Relaxed point defects in MnCo10B3 (Fm-3m)

Each is one defect in a periodic cell, named by the atoms that it adds and removes. Nearby atoms may have rearranged, and its site needn't be the most stable one. Unless it was free, the lattice is the bulk crystal's, which may come from another functional.

One interstitial H atom (B12Co40HMn4, net moment 67.7 μB), relaxed in r2SCAN with the lattice free:
57
Lattice="5.1858 -5.1858 0.0009 -5.1855 -5.1855 0 -0.0009 0.0009 -10.3803" pbc="T T T"
H 0.713 -0.712 -9.664
Co -1.219 -6.418 -9.161
Co -1.211 -3.974 -9.167
Co 1.233 -3.966 -9.161
Co 1.232 -6.417 -9.147
Co -0.039 -8.61 -8.613
Co -3.422 -5.144 -8.617
Co 3.424 -5.146 -8.613
Co -0.041 -1.763 -8.617
B 0 -5.185 -8.099
Mn -2.577 -2.609 -7.813
Mn 2.576 -2.575 -7.797
B 0.012 -0.012 -7.467
Co 0.007 -6.923 -6.933
Co -1.747 -5.191 -6.943
Co 1.738 -5.192 -6.933
Co 0.006 -3.438 -6.943
Co 1.229 -9.137 -6.425
Co 3.952 -6.415 -6.425
Co 3.949 -3.949 -6.424
Co 1.224 -1.223 -6.411
B 0.001 -8.094 -5.192
Co -1.744 -6.93 -5.189
Co 1.748 -6.934 -5.194
B -2.91 -5.182 -5.199
B 2.909 -5.186 -5.192
Co -1.742 -3.443 -5.19
Co 1.744 -3.441 -5.189
B -0.003 -2.276 -5.199
Co -3.957 -3.956 -3.964
Co 3.956 -3.955 -3.955
Co -1.229 -1.228 -3.964
Co 1.229 -1.229 -3.972
Co -1.736 -5.192 -3.458
Co 0.006 -3.45 -3.458
Co 0.008 -6.93 -3.449
Co 1.745 -5.193 -3.449
B 0.019 -0.019 -2.896
Mn -2.583 -2.603 -2.583
Mn 2.579 -2.579 -2.583
B 0.006 -5.192 -2.286
Co -0.015 -8.627 -1.759
Co -3.414 -5.165 -1.778
Co 3.442 -5.17 -1.759
Co -0.02 -1.772 -1.778
Co -1.217 -6.422 -1.224
Co 1.23 -6.415 -1.235
Co -1.213 -3.972 -1.235
Co 1.237 -3.968 -1.224
B 0.026 -7.484 0.001
B -2.298 -5.19 -0.008
B 2.298 -5.211 0.001
Co -3.417 -3.422 -0.018
Co 3.437 -3.437 -0.01
B 0.005 -2.887 -0.008
Co -1.763 -1.768 -0.018
Co 1.759 -1.759 -0.038

One interstitial He atom (B24Co80HeMn8, net moment 136.5 μB), relaxed in r2SCAN with the lattice free:
113
Lattice="0 10.3762 0 -10.3762 0 0 0 0 10.3762" pbc="T T T"
B -7.541 0 0
B -2.835 0 0
He 0 0 0
Co -8.584 1.793 0
Co -1.793 1.793 0
B -5.188 2.277 0
B 0 2.835 0
Co -6.916 3.46 0
Co -3.46 3.46 0
B -8.099 5.188 0
B -2.277 5.188 0
Co -6.916 6.916 0
Co -3.46 6.916 0
B 0 7.541 0
B -5.188 8.099 0
Co -8.584 8.584 0
Co -1.793 8.584 0
Co -6.414 1.223 1.223
Co -3.962 1.223 1.223
Co -9.153 3.962 1.223
Co -1.223 3.962 1.223
Co -9.153 6.414 1.223
Co -1.223 6.414 1.223
Co -6.414 9.153 1.223
Co -3.962 9.153 1.223
Co -5.188 3.441 1.749
Co -6.935 5.188 1.749
Co -3.441 5.188 1.749
Co -5.188 6.935 1.749
Co -8.584 0 1.793
Co -1.793 0 1.793
Co 0 1.793 1.793
Co 0 8.584 1.793
B -5.188 0 2.277
B 0 5.188 2.277
Mn -7.801 2.576 2.576
Mn -2.576 2.576 2.576
Mn -7.801 7.801 2.576
Mn -2.576 7.801 2.576
B 0 0 2.835
B -5.188 5.188 2.918
Co -5.188 1.749 3.441
Co -8.628 5.188 3.441
Co -1.749 5.188 3.441
Co -5.188 8.628 3.441
Co -6.916 0 3.46
Co -3.46 0 3.46
Co 0 3.46 3.46
Co 0 6.916 3.46
Co -9.153 1.223 3.962
Co -1.223 1.223 3.962
Co -6.424 3.952 3.952
Co -3.952 3.952 3.952
Co -6.424 6.424 3.952
Co -3.952 6.424 3.952
Co -9.153 9.153 3.962
Co -1.223 9.153 3.962
B -8.099 0 5.188
B -2.277 0 5.188
Co -6.935 1.749 5.188
Co -3.441 1.749 5.188
B 0 2.277 5.188
B -5.188 2.918 5.188
Co -8.628 3.441 5.188
Co -1.749 3.441 5.188
B -7.458 5.188 5.188
B -2.918 5.188 5.188
Co -8.628 6.935 5.188
Co -1.749 6.935 5.188
B -5.188 7.458 5.188
B 0 8.099 5.188
Co -6.935 8.628 5.188
Co -3.441 8.628 5.188
Co -9.153 1.223 6.414
Co -1.223 1.223 6.414
Co -6.424 3.952 6.424
Co -3.952 3.952 6.424
Co -6.424 6.424 6.424
Co -3.952 6.424 6.424
Co -9.153 9.153 6.414
Co -1.223 9.153 6.414
Co -6.916 0 6.916
Co -3.46 0 6.916
Co -5.188 1.749 6.935
Co 0 3.46 6.916
Co -8.628 5.188 6.935
Co -1.749 5.188 6.935
Co 0 6.916 6.916
Co -5.188 8.628 6.935
B 0 0 7.541
B -5.188 5.188 7.458
Mn -7.801 2.576 7.801
Mn -2.576 2.576 7.801
Mn -7.801 7.801 7.801
Mn -2.576 7.801 7.801
B -5.188 0 8.099
B 0 5.188 8.099
Co -8.584 0 8.584
Co -1.793 0 8.584
Co 0 1.793 8.584
Co -5.188 3.441 8.628
Co -6.935 5.188 8.628
Co -3.441 5.188 8.628
Co -5.188 6.935 8.628
Co 0 8.584 8.584
Co -6.414 1.223 9.153
Co -3.962 1.223 9.153
Co -9.153 3.962 9.153
Co -1.223 3.962 9.153
Co -9.153 6.414 9.153
Co -1.223 6.414 9.153
Co -6.414 9.153 9.153
Co -3.962 9.153 9.153

One interstitial Zn atom (B24Co80Mn8Zn, net moment 135.4 μB), relaxed in r2SCAN with the lattice free:
113
Lattice="0 10.3783 0 -10.3783 0 0 0 0 10.3783" pbc="T T T"
Co -6.423 1.224 1.218
Co -3.976 1.224 1.218
Co -9.164 3.964 1.218
Co -1.235 3.964 1.218
Co -9.164 6.411 1.218
Co -1.235 6.411 1.218
Co -6.423 9.152 1.218
Co -3.976 9.152 1.218
Co -5.199 3.442 1.743
Co -6.945 5.188 1.743
Co -3.454 5.188 1.743
Co -5.199 6.933 1.743
Co -0.01 1.794 1.789
Co -0.01 8.581 1.789
Co -8.593 10.377 1.789
Co -1.806 10.377 1.789
B -0.01 5.188 2.274
B -5.199 10.377 2.274
Mn -7.813 2.574 2.569
Mn -2.586 2.574 2.569
Mn -7.813 7.801 2.569
Mn -2.586 7.801 2.569
B -5.199 5.188 2.913
B -0.01 10.377 2.862
Co -5.199 1.748 3.437
Co -8.639 5.188 3.437
Co -1.76 5.188 3.437
Co -5.199 8.627 3.437
Co -0.01 3.458 3.453
Co -0.01 6.917 3.453
Co -6.929 10.377 3.453
Co -3.47 10.377 3.453
Co -6.436 3.951 3.946
Co -3.963 3.951 3.946
Co -6.436 6.424 3.946
Co -3.963 6.424 3.946
Co -9.164 1.224 3.959
Co -1.235 1.224 3.959
Co -9.164 9.152 3.959
Co -1.235 9.152 3.959
Co -6.945 1.748 5.182
Co -3.454 1.748 5.182
B -0.01 2.279 5.182
B -5.199 2.919 5.182
Co -8.639 3.442 5.182
Co -1.76 3.442 5.182
B -7.468 5.188 5.182
B -2.93 5.188 5.182
Co -8.639 6.933 5.182
Co -1.76 6.933 5.182
B -5.199 7.457 5.182
B -0.01 8.096 5.182
Co -6.945 8.627 5.182
Co -3.454 8.627 5.182
B -8.108 10.377 5.182
B -2.291 10.377 5.182
Co -9.164 1.224 6.406
Co -1.235 1.224 6.406
Co -6.436 3.951 6.419
Co -3.963 3.951 6.419
Co -6.436 6.424 6.419
Co -3.963 6.424 6.419
Co -9.164 9.152 6.406
Co -1.235 9.152 6.406
Co -5.199 1.748 6.928
Co -0.01 3.458 6.912
Co -8.639 5.188 6.928
Co -1.76 5.188 6.928
Co -0.01 6.917 6.912
Co -5.199 8.627 6.928
Co -6.929 10.377 6.912
Co -3.47 10.377 6.912
B -5.199 5.188 7.451
B -0.01 10.377 7.503
Mn -7.813 2.574 7.796
Mn -2.586 2.574 7.796
Mn -7.813 7.801 7.796
Mn -2.586 7.801 7.796
B -0.01 5.188 8.091
B -5.199 10.377 8.091
Co -0.01 1.794 8.576
Co -5.199 3.442 8.622
Co -6.945 5.188 8.622
Co -3.454 5.188 8.622
Co -5.199 6.933 8.622
Co -0.01 8.581 8.576
Co -8.593 10.377 8.576
Co -1.806 10.377 8.576
Co -6.423 1.224 9.147
Co -3.976 1.224 9.147
Co -9.164 3.964 9.147
Co -1.235 3.964 9.147
Co -9.164 6.411 9.147
Co -1.235 6.411 9.147
Co -6.423 9.152 9.147
Co -3.976 9.152 9.147
Co -8.593 1.794 10.372
Co -1.806 1.794 10.372
B -5.199 2.279 10.372
B -0.01 2.867 10.372
Co -6.929 3.458 10.372
Co -3.47 3.458 10.372
B -8.108 5.188 10.372
B -2.291 5.188 10.372
Co -6.929 6.917 10.372
Co -3.47 6.917 10.372
B -0.01 7.508 10.372
B -5.199 8.096 10.372
Co -8.593 8.581 10.372
Co -1.806 8.581 10.372
B -7.52 10.377 10.372
B -2.879 10.377 10.372
Zn -0.01 10.377 10.372

One interstitial S atom (B24Co80Mn8S, net moment 137.1 μB), relaxed in r2SCAN with the lattice free:
113
Lattice="0 10.3869 0 -10.3869 0 0 0 0 10.3869" pbc="T T T"
Co -6.423 1.229 1.224
Co -3.984 1.229 1.223
Co -9.167 3.972 1.223
Co -1.241 3.972 1.223
Co -9.167 6.412 1.223
Co -1.241 6.412 1.224
Co -6.423 9.155 1.223
Co -3.984 9.155 1.223
Co -5.204 3.447 1.745
Co -6.948 5.192 1.745
Co -3.459 5.192 1.745
Co -5.204 6.937 1.745
Co -0.01 1.793 1.788
Co -0.01 8.59 1.788
Co -8.602 10.385 1.788
Co -1.805 10.385 1.788
B -0.01 5.192 2.281
B -5.204 10.385 2.281
Mn -7.818 2.578 2.573
Mn -2.59 2.578 2.573
Mn -7.818 7.806 2.573
Mn -2.59 7.806 2.573
B -5.204 5.192 2.916
B -0.01 10.385 2.93
Co -5.204 1.75 3.442
Co -8.645 5.192 3.442
Co -1.762 5.192 3.442
Co -5.204 8.633 3.442
Co -0.011 3.458 3.452
Co -0.011 6.926 3.452
Co -6.938 10.386 3.452
Co -3.47 10.386 3.452
Co -6.44 3.955 3.95
Co -3.967 3.955 3.95
Co -3.967 6.429 3.95
Co -9.167 1.229 3.967
Co -1.241 1.229 3.967
Co -6.44 6.429 3.95
Co -9.167 9.155 3.967
Co -1.24 9.155 3.967
Co -6.948 1.75 5.187
Co -3.459 1.75 5.187
B -0.01 2.286 5.186
B -5.204 2.922 5.187
Co -8.645 3.447 5.187
Co -1.762 3.447 5.187
B -7.474 5.192 5.187
B -2.933 5.192 5.187
Co -8.645 6.937 5.187
Co -1.762 6.937 5.187
B -5.204 7.462 5.187
B -0.01 8.098 5.186
Co -6.948 8.633 5.187
Co -3.459 8.633 5.187
B -8.11 10.385 5.187
B -2.298 10.385 5.186
Co -9.167 1.229 6.406
Co -1.241 1.229 6.406
Co -6.44 3.955 6.423
Co -3.967 3.955 6.423
Co -6.44 6.429 6.423
Co -3.967 6.429 6.423
Co -9.167 9.155 6.406
Co -1.241 9.155 6.406
Co -5.204 1.75 6.931
Co -0.011 3.457 6.921
Co -8.645 5.192 6.931
Co -1.762 5.192 6.931
Co -0.011 6.926 6.921
Co -5.204 8.633 6.931
Co -6.938 10.386 6.921
Co -3.469 10.386 6.921
B -0.01 10.385 7.444
B -5.204 5.192 7.457
Mn -7.818 2.578 7.8
Mn -2.59 2.578 7.801
Mn -7.817 7.806 7.8
Mn -2.59 7.806 7.8
B -0.01 5.192 8.093
B -5.204 10.385 8.093
Co -0.01 1.793 8.585
Co -5.204 3.447 8.628
Co -6.948 5.192 8.628
Co -3.459 5.192 8.628
Co -5.204 6.937 8.628
Co -0.01 8.591 8.585
Co -8.602 10.385 8.585
Co -1.805 10.385 8.585
Co -6.423 1.229 9.15
Co -3.984 1.229 9.15
Co -9.167 3.972 9.15
Co -1.24 3.972 9.15
Co -9.167 6.412 9.15
Co -1.241 6.412 9.15
Co -6.424 9.155 9.15
Co -3.984 9.155 9.15
Co -8.602 1.793 10.38
Co -1.805 1.793 10.38
B -5.204 2.286 10.38
B -0.01 2.935 10.38
Co -6.938 3.457 10.38
Co -3.47 3.458 10.38
B -8.11 5.192 10.38
B -2.298 5.192 10.38
Co -6.938 6.926 10.38
Co -3.469 6.926 10.38
B -0.01 7.449 10.38
B -5.204 8.098 10.38
Co -8.602 8.591 10.38
Co -1.805 8.59 10.38
B -7.461 10.385 10.38
B -2.947 10.385 10.38
S -0.011 10.386 10.38

One interstitial P atom (B24Co80Mn8P, net moment 135.6 μB), relaxed in r2SCAN with the lattice free:
113
Lattice="0 10.3767 0 -10.3767 0 0 0 0 10.3767" pbc="T T T"
Co -6.421 1.227 1.222
Co -3.976 1.227 1.222
Co -9.158 3.965 1.222
Co -1.239 3.965 1.222
Co -9.158 6.409 1.222
Co -1.239 6.409 1.222
Co -6.421 9.146 1.222
Co -3.976 9.146 1.222
Co -5.199 3.444 1.741
Co -6.942 5.187 1.741
Co -3.455 5.187 1.741
Co -5.199 6.93 1.741
Co -0.01 1.772 1.767
Co -0.01 8.601 1.767
Co -8.613 10.375 1.767
Co -1.784 10.375 1.767
B -0.01 5.187 2.276
B -5.199 10.375 2.276
Mn -7.809 2.577 2.571
Mn -2.589 2.577 2.571
Mn -7.809 7.797 2.571
Mn -2.589 7.797 2.571
B -5.199 5.187 2.91
B -0.01 10.375 2.914
Co -5.199 1.746 3.438
Co -0.01 3.444 3.439
Co -8.64 5.187 3.438
Co -1.758 5.187 3.438
Co -0.01 6.93 3.439
Co -5.199 8.628 3.438
Co -6.942 10.375 3.439
Co -3.456 10.375 3.439
Co -6.434 3.952 3.947
Co -3.964 3.952 3.947
Co -6.434 6.422 3.947
Co -3.964 6.422 3.947
Co -9.158 1.227 3.959
Co -1.239 1.227 3.959
Co -9.158 9.146 3.959
Co -1.239 9.146 3.959
Co -6.942 1.746 5.182
Co -3.455 1.746 5.182
B -0.01 2.282 5.182
B -5.199 2.915 5.182
Co -8.64 3.444 5.182
Co -1.758 3.444 5.182
B -7.471 5.187 5.182
B -2.927 5.187 5.182
Co -8.64 6.93 5.182
Co -1.758 6.93 5.182
B -5.199 7.459 5.182
B -0.01 8.092 5.182
Co -6.942 8.628 5.182
Co -3.455 8.628 5.182
B -8.104 10.375 5.182
B -2.293 10.375 5.182
Co -9.158 1.227 6.404
Co -1.239 1.227 6.404
Co -6.434 3.952 6.417
Co -3.964 3.952 6.417
Co -6.434 6.422 6.417
Co -3.964 6.422 6.417
Co -9.158 9.146 6.404
Co -1.239 9.146 6.404
Co -5.199 1.746 6.925
Co -0.01 3.444 6.925
Co -8.64 5.187 6.925
Co -1.758 5.187 6.925
Co -0.01 6.93 6.925
Co -5.199 8.628 6.925
Co -6.942 10.375 6.925
Co -3.456 10.375 6.925
B -0.01 10.375 7.449
B -5.199 5.187 7.453
Mn -7.809 2.577 7.792
Mn -2.589 2.577 7.792
Mn -7.809 7.797 7.792
Mn -2.589 7.797 7.792
B -0.01 5.187 8.087
B -5.199 10.375 8.087
Co -0.01 1.772 8.596
Co -5.199 3.444 8.623
Co -6.942 5.187 8.623
Co -3.455 5.187 8.623
Co -5.199 6.93 8.623
Co -0.01 8.601 8.596
Co -8.613 10.375 8.596
Co -1.784 10.375 8.596
Co -6.421 1.227 9.141
Co -3.976 1.227 9.141
Co -9.158 3.965 9.141
Co -1.239 3.965 9.141
Co -9.158 6.409 9.141
Co -1.239 6.409 9.141
Co -6.421 9.146 9.141
Co -3.976 9.146 9.141
Co -8.613 1.772 10.37
Co -1.784 1.772 10.37
B -5.199 2.282 10.37
B -0.01 2.919 10.37
Co -6.942 3.444 10.37
Co -3.456 3.444 10.37
B -8.104 5.187 10.37
B -2.293 5.187 10.37
Co -6.942 6.93 10.37
Co -3.456 6.93 10.37
B -0.01 7.455 10.37
B -5.199 8.092 10.37
Co -8.613 8.601 10.37
Co -1.784 8.601 10.37
B -7.466 10.375 10.37
B -2.931 10.375 10.37
P -0.01 10.375 10.37

One interstitial C atom (B24CCo80Mn8, net moment 135.5 μB), relaxed in r2SCAN with the lattice free:
113
Lattice="-0.0217 10.3797 -0.0217 -10.3797 0.0217 -0.0217 0.0217 -0.0217 10.3797" pbc="T T T"
Co -8.587 1.761 0.013
B -10.333 2.868 0.018
Co -6.926 3.445 -0.001
Co -3.45 3.45 0.022
Co -6.947 6.946 -0.013
Co -3.446 6.925 -0.001
Co -8.633 8.633 -0.014
Co -1.762 8.586 0.013
B -2.869 10.332 0.018
Co -1.724 1.723 0.087
Co -6.397 1.233 1.213
Co -3.95 1.216 1.189
Co -1.216 3.949 1.189
Co -9.135 3.975 1.216
Co -9.164 6.421 1.186
Co -1.234 6.396 1.213
Co -3.976 9.134 1.216
Co -6.422 9.164 1.186
Co -5.189 3.435 1.713
Co -6.942 5.199 1.712
Co -3.436 5.189 1.713
Co -5.2 6.941 1.712
Co -10.364 8.633 1.717
Co -8.633 10.363 1.717
Co -10.337 1.761 1.764
Co -1.762 10.337 1.764
B -5.165 0.012 2.28
B -0.013 5.164 2.28
Mn -2.543 2.542 2.581
Mn -7.773 2.594 2.577
Mn -7.799 7.798 2.551
Mn -2.594 7.772 2.577
B -0.005 0.004 2.913
B -5.197 5.196 2.869
Co -5.185 1.746 3.405
Co -10.352 3.445 3.425
Co -8.638 5.199 3.409
Co -1.747 5.185 3.405
Co -10.364 6.946 3.403
Co -5.2 8.637 3.409
Co -6.947 10.363 3.403
Co -3.446 10.351 3.425
Co -3.949 3.948 3.867
Co -6.415 3.979 3.936
Co -6.436 6.435 3.914
Co -3.98 6.414 3.936
Co -9.164 9.164 3.928
Co -9.138 1.234 3.954
Co -1.201 1.2 4.029
Co -1.234 9.137 3.954
B -5.221 2.866 5.129
B -2.867 5.221 5.129
B -8.071 0.012 5.185
B -2.266 0.026 5.215
Co -6.946 1.746 5.165
Co -3.44 1.764 5.158
B -0.026 2.265 5.215
Co -8.637 3.435 5.161
Co -1.764 3.439 5.158
B -7.481 5.196 5.154
Co -8.638 6.941 5.151
Co -1.747 6.945 5.165
B -5.197 7.48 5.154
B -0.013 8.07 5.185
Co -6.942 8.637 5.151
Co -3.436 8.637 5.161
Co -4.133 4.133 6.217
Co -9.162 1.216 6.4
Co -6.483 3.948 6.402
Co -6.415 6.414 6.371
Co -3.949 6.482 6.402
Co -9.135 9.134 6.375
Co -1.216 9.161 6.4
Co -1.276 1.275 6.57
Co -5.193 1.764 6.911
Co -10.328 3.45 6.9
Co -8.637 5.189 6.915
Co -1.764 5.192 6.91
Co -10.352 6.925 6.905
Co -5.189 8.637 6.915
Co -3.45 10.327 6.9
Co -6.926 10.351 6.905
Mn -2.868 2.867 7.483
B -5.221 5.221 7.484
B -10.333 10.332 7.481
Mn -7.77 2.542 7.808
Mn -7.773 7.772 7.756
Mn -2.543 7.769 7.808
B -5.136 0.026 8.085
B -0.026 5.135 8.085
Co -10.263 1.723 8.626
C -1.788 1.787 8.563
Co -5.193 3.439 8.586
Co -6.946 5.185 8.604
Co -3.44 5.192 8.586
Co -5.185 6.945 8.604
Co -10.337 8.586 8.589
Co -8.587 10.337 8.589
Co -1.724 10.263 8.626
Co -6.321 1.2 9.149
Co -3.78 1.275 9.075
Co -1.276 3.779 9.075
Co -9.162 3.949 9.134
Co -1.201 6.32 9.149
Co -9.138 6.396 9.116
Co -6.397 9.137 9.116
Co -3.95 9.161 9.134
B -7.437 0.004 10.345
B -5.136 2.265 10.324
B -2.266 5.135 10.324
B -8.071 5.164 10.338
B -0.005 7.436 10.345
B -5.165 8.07 10.338

One interstitial Cl atom (B24ClCo80Mn8, net moment 138.2 μB), relaxed in r2SCAN with the lattice free:
113
Lattice="0 10.4077 0 -10.4001 0 0 0 0 10.4001" pbc="T T T"
Co -6.421 1.226 1.216
Co -3.985 1.226 1.216
Co -9.165 4.003 1.228
Co -1.241 4.003 1.228
Co -9.178 6.438 1.214
Co -1.228 6.438 1.214
Co -6.419 9.175 1.221
Co -3.987 9.175 1.221
Co -6.95 5.216 1.749
Co -3.457 5.216 1.749
Co -5.203 6.953 1.748
Co -0.003 1.846 1.829
Co -5.203 3.456 1.75
Co -0.003 8.592 1.814
Co -8.576 10.357 1.817
Co -1.831 10.357 1.817
B -5.203 0.001 2.284
B -0.003 5.205 2.282
Mn -7.822 2.582 2.571
Mn -2.584 2.582 2.571
Mn -7.817 7.821 2.576
Mn -2.589 7.821 2.576
B -5.203 5.203 2.92
B -0.003 10.395 2.9
Co -5.203 1.758 3.441
Co -8.644 5.216 3.443
Co -1.762 5.216 3.443
Co -5.203 8.646 3.444
Co -6.927 0.003 3.466
Co -3.479 0.003 3.466
Co -0.003 3.487 3.476
Co -0.003 6.931 3.464
Co -9.177 1.226 3.971
Co -1.229 1.226 3.971
Co -6.442 3.965 3.951
Co -3.965 3.965 3.951
Co -6.439 6.441 3.953
Co -3.967 6.441 3.953
Co -9.172 9.175 3.974
Co -1.235 9.175 3.974
B -8.109 0.001 5.19
B -2.297 0.001 5.19
Co -6.951 1.758 5.19
Co -3.455 1.758 5.19
B -0.003 2.295 5.19
B -5.203 2.933 5.19
Co -8.643 3.456 5.19
Co -1.764 3.456 5.19
B -7.473 5.203 5.19
B -2.933 5.203 5.19
Co -8.645 6.953 5.19
Co -1.761 6.953 5.19
B -5.203 7.476 5.19
B -0.003 8.113 5.19
Co -6.949 8.646 5.19
Co -3.458 8.646 5.19
Co -9.177 1.226 6.408
Co -1.229 1.226 6.408
Co -6.442 3.965 6.428
Co -3.965 3.965 6.428
Co -6.439 6.441 6.426
Co -3.967 6.441 6.426
Co -9.172 9.175 6.406
Co -1.235 9.175 6.406
Co -6.927 0.003 6.913
Co -3.479 0.003 6.913
Co -5.203 1.758 6.938
Co -0.003 3.487 6.903
Co -8.644 5.216 6.936
Co -1.762 5.216 6.936
Co -0.003 6.931 6.915
Co -5.203 8.646 6.935
B -5.203 5.203 7.46
B -0.003 10.395 7.479
Mn -7.822 2.582 7.808
Mn -2.584 2.582 7.808
Mn -7.817 7.821 7.803
Mn -2.589 7.821 7.803
B -5.203 0.001 8.095
B -0.003 5.205 8.097
Co -0.003 1.846 8.551
Co -5.203 3.456 8.629
Co -6.95 5.216 8.631
Co -3.457 5.216 8.631
Co -5.203 6.953 8.632
Co -0.003 8.592 8.565
Co -8.576 10.357 8.562
Co -1.831 10.357 8.562
Co -6.421 1.226 9.164
Co -3.985 1.226 9.164
Co -9.165 4.003 9.151
Co -1.241 4.003 9.151
Co -9.178 6.438 9.165
Co -1.228 6.438 9.165
Co -6.419 9.175 9.158
Co -3.987 9.175 9.158
Cl -0.003 0.401 10.39
Co -8.564 1.846 10.39
Co -1.842 1.846 10.39
B -5.203 2.295 10.39
B -0.003 3.037 10.39
Co -6.916 3.487 10.39
Co -3.49 3.487 10.39
B -8.111 5.205 10.39
B -2.296 5.205 10.39
Co -6.929 6.931 10.39
Co -3.477 6.931 10.39
B -0.003 7.57 10.39
B -5.203 8.113 10.39
Co -8.578 8.592 10.39
Co -1.828 8.592 10.39
B -7.492 10.395 10.39
B -2.914 10.395 10.39

One interstitial F atom (B24Co80FMn8, net moment 139.1 μB), relaxed in r2SCAN with the lattice free:
113
Lattice="-0.0047 10.3894 0.0047 -10.3894 0.0047 -0.0047 0.0047 0.0047 10.3894" pbc="T T T"
Co -6.438 1.23 1.188
Co -3.981 1.218 1.194
Co -1.255 3.944 1.232
Co -9.172 3.96 1.215
Co -9.17 6.422 1.209
Co -1.243 6.416 1.22
Co -6.445 9.148 1.186
Co -3.973 9.15 1.193
Co -8.667 0.018 1.705
Co -1.732 0.033 1.708
Co -10.388 1.755 1.731
Co -5.166 3.467 1.708
Co -6.957 5.197 1.721
Co -3.449 5.2 1.736
Co -5.185 6.921 1.71
Co -0.007 8.631 1.725
B -5.208 10.385 2.208
B -0.01 5.188 2.265
Mn -7.785 2.601 2.574
Mn -2.634 2.565 2.61
Mn -7.805 7.788 2.571
Mn -2.602 7.804 2.579
B -5.205 5.195 2.89
B -0.009 10.383 2.895
Co -5.326 1.8 3.375
Co -10.388 3.444 3.421
Co -8.646 5.206 3.42
Co -1.759 5.2 3.425
Co -10.387 6.947 3.42
Co -5.255 8.604 3.364
Co -6.989 10.338 3.364
Co -3.403 10.262 3.38
Co -9.156 1.234 3.941
Co -6.438 3.987 3.945
Co -6.43 6.433 3.946
Co -3.969 6.432 3.946
Co -9.16 9.163 3.946
Co -1.216 9.15 3.95
Co -1.218 1.218 3.958
Co -3.981 3.981 3.958
F -4.861 0.337 4.838
Co -1.732 3.467 5.143
B -8.083 0.014 5.161
Co -6.984 1.816 5.227
B -0.004 2.285 5.182
B -5.203 2.972 5.18
Co -8.667 3.47 5.157
B -7.494 5.207 5.176
B -2.914 5.195 5.182
Co -8.654 6.939 5.166
Co -1.733 6.921 5.162
B -5.189 7.505 5.166
B -10.385 8.099 5.176
Co -6.962 8.63 5.196
Co -3.387 8.604 5.231
B -2.232 10.385 5.185
Co -3.398 1.8 5.303
Co -9.155 1.234 6.402
Co -1.212 1.23 6.415
Co -6.44 3.994 6.417
Co -3.968 3.987 6.415
Co -6.429 6.439 6.405
Co -3.969 6.433 6.406
Co -1.209 9.148 6.421
Co -9.153 9.164 6.405
Co -0.002 3.455 6.933
Co -8.651 5.205 6.929
Co -1.744 5.197 6.933
Co -10.388 6.942 6.929
Co -5.219 8.63 6.939
Co -6.962 10.374 6.939
Co -5.25 1.816 6.961
Co -3.387 10.338 6.965
B -5.2 5.207 7.47
B -10.385 10.393 7.47
Mn -7.8 2.609 7.777
Mn -2.598 2.601 7.761
Mn -7.803 7.79 7.779
Mn -2.594 7.788 7.781
B -5.184 0.014 8.06
B -0.008 5.191 8.098
Co -8.649 0.014 8.626
Co -1.729 0.018 8.643
Co -10.382 1.76 8.618
Co -5.181 3.47 8.643
Co -6.953 5.205 8.628
Co -3.443 5.206 8.623
Co -5.19 6.939 8.631
Co -10.388 8.64 8.628
Co -6.425 1.234 9.132
Co -3.965 1.234 9.133
Co -9.166 3.97 9.142
Co -1.238 3.96 9.149
Co -9.166 6.427 9.142
Co -1.233 6.422 9.147
Co -6.429 9.164 9.13
Co -3.969 9.163 9.136
Co -8.641 1.76 10.359
Co -1.754 1.755 10.364
B -5.201 2.29 10.37
B -0.006 2.915 10.376
Co -3.444 3.444 10.364
Co -6.952 3.459 10.368
B -8.117 5.196 10.374
B -2.283 5.193 10.376
Co -6.953 6.942 10.365
Co -3.443 6.947 10.364
B -0.008 7.471 10.378
B -5.2 8.099 10.362
Co -8.651 8.64 10.365
Co -1.744 8.636 10.373
B -7.494 10.393 10.362
B -2.914 10.387 10.375
